Relaxed crystal structures

Zn16PdTi15O48 (R3), relaxed in r2SCANh:
{"group": "R3", "cell": {"a": 10.125, "c": 27.711}, "sites": [["Zn", "3a", 0, 0, 0.0697], ["Zn", "3a", 0, 0, 0.5724], ["Zn", "3a", 0, 0, 0.9326], ["Zn", "3a", 0, 0, 0.4332], ["Zn", "9b", 0.4987, -0.0008, 0.0719], ["Zn", "9b", 0.5003, 0.0009, 0.5715], ["Zn", "9b", 0.4985, -0.0026, 0.9329], ["Zn", "9b", 0.5006, -0.0032, 0.4322], ["Pd", "3a", 0, 0, 0.1737], ["Ti", "3a", 0, 0, 0.6793], ["Ti", "3a", 0, 0, 0.8258], ["Ti", "3a", 0, 0, 0.3254], ["Ti", "9b", 0.4983, 0.0006, 0.1792], ["Ti", "9b", 0.5005, 0.0007, 0.6793], ["Ti", "9b", 0.5036, 0.0008, 0.8265], ["Ti", "9b", 0.4998, 0.0001, 0.3251], ["O", "9b", 0.8405, 0.8475, 0.1292], ["O", "9b", 0.3398, 0.8515, 0.13], ["O", "9b", 0.8414, 0.3522, 0.1296], ["O", "9b", 0.3423, 0.354, 0.1291], ["O", "9b", 0.8416, 0.8512, 0.6296], ["O", "9b", 0.3416, 0.852, 0.6296], ["O", "9b", 0.8419, 0.353, 0.63], ["O", "9b", 0.3408, 0.3516, 0.6297], ["O", "9b", 0.8197, 0.9811, 0.2089], ["O", "9b", 0.3255, 0.9812, 0.2088], ["O", "9b", 0.8252, 0.4805, 0.2084], ["O", "9b", 0.3258, 0.4817, 0.2083], ["O", "9b", 0.8255, 0.9815, 0.7085], ["O", "9b", 0.3255, 0.9809, 0.7087], ["O", "9b", 0.825, 0.4813, 0.7086], ["O", "9b", 0.325, 0.4807, 0.7084]]}

Zn15Ti16RuO48 (R3), relaxed in r2SCANh:
{"group": "R3", "cell": {"a": 10.129, "c": 27.645}, "sites": [["Ru", "3a", 0, 0, 0.0788], ["Zn", "3a", 0, 0, 0.5699], ["Zn", "3a", 0, 0, 0.9312], ["Zn", "3a", 0, 0, 0.4302], ["Zn", "9b", 0.4993, -0.0021, 0.0694], ["Zn", "9b", 0.5018, 0.0026, 0.5697], ["Zn", "9b", 0.4997, -0.0008, 0.9308], ["Zn", "9b", 0.4974, -0.0068, 0.4297], ["Ti", "3a", 0, 0, 0.1745], ["Ti", "3a", 0, 0, 0.677], ["Ti", "3a", 0, 0, 0.8239], ["Ti", "3a", 0, 0, 0.3228], ["Ti", "9b", 0.5003, 0.0006, 0.1771], ["Ti", "9b", 0.4986, -0.002, 0.6774], ["Ti", "9b", 0.5016, 0.0024, 0.8236], ["Ti", "9b", 0.4999, 0.0005, 0.3229], ["O", "9b", 0.836, 0.8448, 0.1259], ["O", "9b", 0.3428, 0.8517, 0.1276], ["O", "9b", 0.8415, 0.3542, 0.1275], ["O", "9b", 0.3403, 0.3514, 0.1271], ["O", "9b", 0.8418, 0.8521, 0.6272], ["O", "9b", 0.3416, 0.8524, 0.6272], ["O", "9b", 0.8416, 0.3524, 0.627], ["O", "9b", 0.3413, 0.3519, 0.6276], ["O", "9b", 0.9911, 0.8164, 0.0395], ["O", "9b", 0.4924, 0.8141, 0.0395], ["O", "9b", 0.9911, 0.3157, 0.0392], ["O", "9b", 0.492, 0.3151, 0.0397], ["O", "9b", 0.9917, 0.8145, 0.5396], ["O", "9b", 0.492, 0.8156, 0.5398], ["O", "9b", 0.9925, 0.3152, 0.5394], ["O", "9b", 0.4922, 0.3137, 0.5388]]}

Zn15Ti16OsO48 (R3), relaxed in r2SCANh:
{"group": "R3", "cell": {"a": 10.139, "c": 27.589}, "sites": [["Os", "3a", 0, 0, 0.0792], ["Zn", "3a", 0, 0, 0.5698], ["Zn", "3a", 0, 0, 0.9312], ["Zn", "3a", 0, 0, 0.4304], ["Zn", "9b", 0.4989, -0.0034, 0.0695], ["Zn", "9b", 0.5031, 0.0044, 0.5693], ["Zn", "9b", 0.4999, -0.0012, 0.9307], ["Zn", "9b", 0.4958, -0.011, 0.4299], ["Ti", "3a", 0, 0, 0.1721], ["Ti", "3a", 0, 0, 0.677], ["Ti", "3a", 0, 0, 0.8245], ["Ti", "3a", 0, 0, 0.3226], ["Ti", "9b", 0.5004, 0.0003, 0.1771], ["Ti", "9b", 0.4979, -0.0023, 0.6774], ["Ti", "9b", 0.5015, 0.0025, 0.8237], ["Ti", "9b", 0.4992, 0.0001, 0.323], ["O", "9b", 0.8321, 0.8413, 0.1244], ["O", "9b", 0.3439, 0.8517, 0.1277], ["O", "9b", 0.8415, 0.3554, 0.1276], ["O", "9b", 0.3402, 0.3516, 0.127], ["O", "9b", 0.842, 0.8521, 0.6273], ["O", "9b", 0.3415, 0.8522, 0.6273], ["O", "9b", 0.8417, 0.3526, 0.6267], ["O", "9b", 0.3412, 0.3519, 0.6279], ["O", "9b", 0.9912, 0.8183, 0.0401], ["O", "9b", 0.4925, 0.8135, 0.0394], ["O", "9b", 0.9909, 0.3168, 0.0389], ["O", "9b", 0.492, 0.3152, 0.0398], ["O", "9b", 0.9916, 0.8145, 0.5398], ["O", "9b", 0.4921, 0.8161, 0.54], ["O", "9b", 0.9927, 0.3154, 0.5394], ["O", "9b", 0.4917, 0.3132, 0.5378]]}

Zn16Ti15WO48 (R3), relaxed in r2SCANh:
{"group": "R3", "cell": {"a": 10.126, "c": 27.783}, "sites": [["Zn", "3a", 0, 0, 0.0697], ["Zn", "3a", 0, 0, 0.5735], ["Zn", "3a", 0, 0, 0.9339], ["Zn", "3a", 0, 0, 0.4353], ["Zn", "9b", 0.4985, -0.0009, 0.0738], ["Zn", "9b", 0.4974, -0.0042, 0.574], ["Zn", "9b", 0.4999, -0.0004, 0.9345], ["Zn", "9b", 0.4997, -0.0042, 0.4333], ["W", "3a", 0, 0, 0.1773], ["Ti", "3a", 0, 0, 0.6808], ["Ti", "3a", 0, 0, 0.8271], ["Ti", "3a", 0, 0, 0.3272], ["Ti", "9b", 0.4985, -0.001, 0.1806], ["Ti", "9b", 0.5007, 0.0015, 0.6809], ["Ti", "9b", 0.5006, -0.0013, 0.8278], ["Ti", "9b", 0.4999, 0, 0.3267], ["O", "9b", 0.8413, 0.8477, 0.1298], ["O", "9b", 0.341, 0.8521, 0.1314], ["O", "9b", 0.8414, 0.3525, 0.1309], ["O", "9b", 0.3411, 0.352, 0.1312], ["O", "9b", 0.8415, 0.8519, 0.6311], ["O", "9b", 0.3415, 0.8518, 0.631], ["O", "9b", 0.8413, 0.352, 0.6315], ["O", "9b", 0.3412, 0.3519, 0.6312], ["O", "9b", 0.8222, 0.984, 0.2112], ["O", "9b", 0.3241, 0.9814, 0.21], ["O", "9b", 0.8256, 0.4798, 0.2099], ["O", "9b", 0.3263, 0.4828, 0.2098], ["O", "9b", 0.8255, 0.9819, 0.7099], ["O", "9b", 0.3252, 0.9813, 0.7097], ["O", "9b", 0.8252, 0.4813, 0.7102], ["O", "9b", 0.3252, 0.4807, 0.7096]]}

Zn15Ti16SnO48 (R3), relaxed in r2SCANh:
{"group": "R3", "cell": {"a": 10.163, "c": 27.863}, "sites": [["Sn", "3a", 0, 0, 0.0679], ["Zn", "3a", 0, 0, 0.5699], ["Zn", "3a", 0, 0, 0.9305], ["Zn", "3a", 0, 0, 0.4302], ["Zn", "9b", 0.4982, -0.0011, 0.0689], ["Zn", "9b", 0.5004, -0.001, 0.5689], ["Zn", "9b", 0.4996, 0.0013, 0.9301], ["Zn", "9b", 0.4969, -0.0078, 0.4307], ["Ti", "3a", 0, 0, 0.1799], ["Ti", "3a", 0, 0, 0.6765], ["Ti", "3a", 0, 0, 0.8234], ["Ti", "3a", 0, 0, 0.3231], ["Ti", "9b", 0.5006, -0.0001, 0.1768], ["Ti", "9b", 0.5014, 0.0064, 0.6752], ["Ti", "9b", 0.5005, 0.0019, 0.8236], ["Ti", "9b", 0.5032, -0.0014, 0.3224], ["O", "9b", 0.8406, 0.8466, 0.1302], ["O", "9b", 0.3418, 0.8525, 0.1272], ["O", "9b", 0.8416, 0.3544, 0.1273], ["O", "9b", 0.3399, 0.3513, 0.1277], ["O", "9b", 0.8413, 0.8525, 0.6269], ["O", "9b", 0.3392, 0.8484, 0.6286], ["O", "9b", 0.841, 0.3514, 0.6268], ["O", "9b", 0.3427, 0.3527, 0.6247], ["O", "9b", 0.9926, 0.7912, 0.0387], ["O", "9b", 0.4878, 0.8132, 0.0385], ["O", "9b", 0.992, 0.3109, 0.0399], ["O", "9b", 0.4961, 0.3185, 0.0391], ["O", "9b", 0.9916, 0.8153, 0.539], ["O", "9b", 0.4915, 0.8142, 0.5391], ["O", "9b", 0.9947, 0.3155, 0.5399], ["O", "9b", 0.4909, 0.3132, 0.5405]]}

Zn15Ti16GeO48 (R3), relaxed in r2SCAN:
{"group": "R3", "cell": {"a": 10.163, "c": 27.859}, "sites": [["Ge", "3a", 0, 0, 0.0702], ["Zn", "3a", 0, 0, 0.57], ["Zn", "3a", 0, 0, 0.9303], ["Zn", "3a", 0, 0, 0.4303], ["Zn", "9b", 0.4991, -0.0005, 0.0694], ["Zn", "9b", 0.4998, -0.0009, 0.5694], ["Zn", "9b", 0.4999, 0.0007, 0.9302], ["Zn", "9b", 0.4982, -0.0039, 0.4304], ["Ti", "3a", 0, 0, 0.1792], ["Ti", "3a", 0, 0, 0.677], ["Ti", "3a", 0, 0, 0.8231], ["Ti", "3a", 0, 0, 0.3231], ["Ti", "9b", 0.5002, 0.0001, 0.177], ["Ti", "9b", 0.5007, 0.0036, 0.676], ["Ti", "9b", 0.5008, 0.0014, 0.8234], ["Ti", "9b", 0.5016, -0.0005, 0.3225], ["O", "9b", 0.8409, 0.8479, 0.1293], ["O", "9b", 0.3418, 0.852, 0.1272], ["O", "9b", 0.8417, 0.3532, 0.1272], ["O", "9b", 0.3405, 0.3511, 0.1272], ["O", "9b", 0.8416, 0.852, 0.6271], ["O", "9b", 0.3405, 0.8503, 0.6276], ["O", "9b", 0.8411, 0.3513, 0.6271], ["O", "9b", 0.342, 0.352, 0.6259], ["O", "9b", 0.9922, 0.8048, 0.0389], ["O", "9b", 0.4901, 0.8143, 0.0392], ["O", "9b", 0.9917, 0.3128, 0.0399], ["O", "9b", 0.4936, 0.3167, 0.0394], ["O", "9b", 0.9917, 0.8153, 0.5393], ["O", "9b", 0.4916, 0.8147, 0.5393], ["O", "9b", 0.9936, 0.3152, 0.54], ["O", "9b", 0.4911, 0.3141, 0.5405]]}

Zn15PtTi16O48 (P1), relaxed in r2SCANh:
{"group": "P1", "cell": {"a": 10.786, "b": 11.045, "c": 11.127, "alpha": 53.89, "beta": 55.65, "gamma": 55.5}, "sites": [["Pt", "1a", 0.0735, 0.0723, 0.0845], ["Zn", "1a", 0.5698, 0.0717, 0.066], ["Zn", "1a", 0.0735, 0.5726, 0.0638], ["Zn", "1a", 0.0706, 0.0692, 0.5649], ["Zn", "1a", 0.576, 0.568, 0.0633], ["Zn", "1a", 0.5743, 0.0691, 0.5625], ["Zn", "1a", 0.0763, 0.5658, 0.5607], ["Zn", "1a", 0.5714, 0.5693, 0.5697], ["Zn", "1a", 0.4216, 0.4317, 0.4396], ["Zn", "1a", 0.9292, 0.4334, 0.4341], ["Zn", "1a", 0.4302, 0.9312, 0.4287], ["Zn", "1a", 0.4296, 0.4307, 0.9335], ["Zn", "1a", 0.9207, 0.9328, 0.4413], ["Zn", "1a", 0.9187, 0.4378, 0.9371], ["Zn", "1a", 0.4227, 0.9297, 0.9343], ["Zn", "1a", 0.9259, 0.9318, 0.9375], ["Ti", "1a", 0.1651, 0.1823, 0.188], ["Ti", "1a", 0.677, 0.1755, 0.1761], ["Ti", "1a", 0.1821, 0.6793, 0.1677], ["Ti", "1a", 0.1812, 0.1761, 0.6683], ["Ti", "1a", 0.6731, 0.6799, 0.1771], ["Ti", "1a", 0.672, 0.1782, 0.6824], ["Ti", "1a", 0.1704, 0.677, 0.6798], ["Ti", "1a", 0.6805, 0.6734, 0.6754], ["Ti", "1a", 0.3284, 0.3241, 0.3183], ["Ti", "1a", 0.8142, 0.3301, 0.3344], ["Ti", "1a", 0.3232, 0.818, 0.3296], ["Ti", "1a", 0.3226, 0.3214, 0.8279], ["Ti", "1a", 0.8264, 0.8203, 0.322], ["Ti", "1a", 0.8319, 0.3181, 0.8201], ["Ti", "1a", 0.3282, 0.8257, 0.8109], ["Ti", "1a", 0.8213, 0.824, 0.8258], ["O", "1a", 0.9557, 0.1396, 0.3222], ["O", "1a", 0.4684, 0.1395, 0.2762], ["O", "1a", 0.9687, 0.6397, 0.2766], ["O", "1a", 0.9711, 0.1349, 0.7783], ["O", "1a", 0.463, 0.6379, 0.2845], ["O", "1a", 0.4585, 0.1396, 0.7888], ["O", "1a", 0.9604, 0.6417, 0.7823], ["O", "1a", 0.4727, 0.6352, 0.7738], ["O", "1a", 0.2689, 0.9657, 0.1425], ["O", "1a", 0.7709, 0.9692, 0.1404], ["O", "1a", 0.2758, 0.4729, 0.1345], ["O", "1a", 0.2733, 0.9672, 0.63], ["O", "1a", 0.7695, 0.4705, 0.1442], ["O", "1a", 0.7639, 0.9739, 0.6455], ["O", "1a", 0.2661, 0.4684, 0.6458], ["O", "1a", 0.7773, 0.4674, 0.6385], ["O", "1a", 0.1232, 0.274, 0.9805], ["O", "1a", 0.6403, 0.2734, 0.9672], ["O", "1a", 0.1396, 0.7761, 0.9634], ["O", "1a", 0.1405, 0.2747, 0.4636], ["O", "1a", 0.6327, 0.7742, 0.9726], ["O", "1a", 0.6284, 0.2776, 0.4778], ["O", "1a", 0.1326, 0.774, 0.4707], ["O", "1a", 0.6383, 0.7734, 0.4668], ["O", "1a", 0.0366, 0.8634, 0.2098], ["O", "1a", 0.5308, 0.8631, 0.2198], ["O", "1a", 0.0328, 0.3674, 0.2231], ["O", "1a", 0.0313, 0.8621, 0.719], ["O", "1a", 0.5398, 0.3605, 0.2137], ["O", "1a", 0.5456, 0.8567, 0.7101], ["O", "1a", 0.0401, 0.3574, 0.7161], ["O", "1a", 0.5269, 0.3624, 0.7265], ["O", "1a", 0.2607, 0.022, 0.8267], ["O", "1a", 0.7255, 0.0299, 0.8643], ["O", "1a", 0.2226, 0.5304, 0.8627], ["O", "1a", 0.2305, 0.0287, 0.3617], ["O", "1a", 0.7337, 0.5256, 0.8597], ["O", "1a", 0.7322, 0.0291, 0.3587], ["O", "1a", 0.2314, 0.5315, 0.3544], ["O", "1a", 0.7237, 0.5352, 0.3628], ["O", "1a", 0.8703, 0.2186, 0.029], ["O", "1a", 0.3573, 0.2268, 0.0354], ["O", "1a", 0.8619, 0.7274, 0.0313], ["O", "1a", 0.8552, 0.2328, 0.5426], ["O", "1a", 0.3698, 0.7251, 0.024], ["O", "1a", 0.37, 0.2291, 0.5205], ["O", "1a", 0.8692, 0.7244, 0.5256], ["O", "1a", 0.3615, 0.722, 0.5316]]}

Zn15Ti16RuO48 (R3), relaxed in HSEsol:
{"group": "R3", "cell": {"a": 10.067, "c": 27.445}, "sites": [["Ru", "3a", 0, 0, 0.0788], ["Zn", "3a", 0, 0, 0.5698], ["Zn", "3a", 0, 0, 0.9314], ["Zn", "3a", 0, 0, 0.4304], ["Zn", "9b", 0.4993, -0.0021, 0.0694], ["Zn", "9b", 0.5019, 0.0028, 0.5696], ["Zn", "9b", 0.4996, -0.0008, 0.931], ["Zn", "9b", 0.4974, -0.0067, 0.4299], ["Ti", "3a", 0, 0, 0.1739], ["Ti", "3a", 0, 0, 0.6767], ["Ti", "3a", 0, 0, 0.8244], ["Ti", "3a", 0, 0, 0.3232], ["Ti", "9b", 0.5004, 0.0006, 0.1768], ["Ti", "9b", 0.4985, -0.0023, 0.6772], ["Ti", "9b", 0.5015, 0.0022, 0.824], ["Ti", "9b", 0.4998, 0.0006, 0.3234], ["O", "9b", 0.8362, 0.8456, 0.1259], ["O", "9b", 0.343, 0.8521, 0.1277], ["O", "9b", 0.8417, 0.3546, 0.1277], ["O", "9b", 0.3405, 0.3518, 0.1273], ["O", "9b", 0.842, 0.8525, 0.6274], ["O", "9b", 0.3418, 0.853, 0.6273], ["O", "9b", 0.8418, 0.3528, 0.6272], ["O", "9b", 0.3415, 0.3523, 0.6278], ["O", "9b", 0.9909, 0.8168, 0.0394], ["O", "9b", 0.4923, 0.8136, 0.0395], ["O", "9b", 0.9908, 0.3154, 0.0392], ["O", "9b", 0.4917, 0.3146, 0.0396], ["O", "9b", 0.9915, 0.814, 0.5396], ["O", "9b", 0.4918, 0.8152, 0.5398], ["O", "9b", 0.9923, 0.3148, 0.5393], ["O", "9b", 0.4921, 0.3132, 0.5386]]}
